Relaxed structures: P4/mmm TiAl(110) on Fm-3m Cu(100)

2 cells of TiAl(110) on 5 of Cu(100), with [1-11] along [01-3]; the film is strained by +0.6% and −1.7% in the plane and +0.8% along its normal. The learned potential PET-MAD placed the film on the substrate, for up to three pairs of terminations. DFT then relaxed up to 6 Å on each side of the interface, with the rest of the substrate held and the rest of the film rigid, and the same atoms of each slab alone.

The strained slab of P4/mmm TiAl(110) alone (12 Al and 12 Ti atoms), relaxed in r2SCAN+rVV10:
24
Lattice="2.5239 5.0479 0 -5.0479 2.5239 0 0 0 23.04" pbc="T T F"
Al 0.639 1.898 6.545
Al -0.624 5.684 6.545
Ti -1.885 3.16 6.571
Ti 1.9 4.423 6.571
Al -3.778 2.529 8.492
Al 0.008 3.791 8.492
Ti -1.254 1.267 8.552
Ti -2.516 5.053 8.552
Al 0.639 1.898 10.519
Ti -1.885 3.16 10.535
Ti 1.901 4.422 10.535
Al -0.623 5.684 10.519
Ti -1.252 1.267 12.501
Al -3.779 2.529 12.504
Al 0.007 3.791 12.504
Ti -2.514 5.053 12.501
Al 0.638 1.898 14.522
Ti -1.886 3.159 14.483
Ti 1.9 4.421 14.483
Al -0.624 5.684 14.522
Ti -1.256 1.265 16.471
Al -3.78 2.529 16.466
Al 0.006 3.791 16.466
Ti -2.518 5.051 16.471
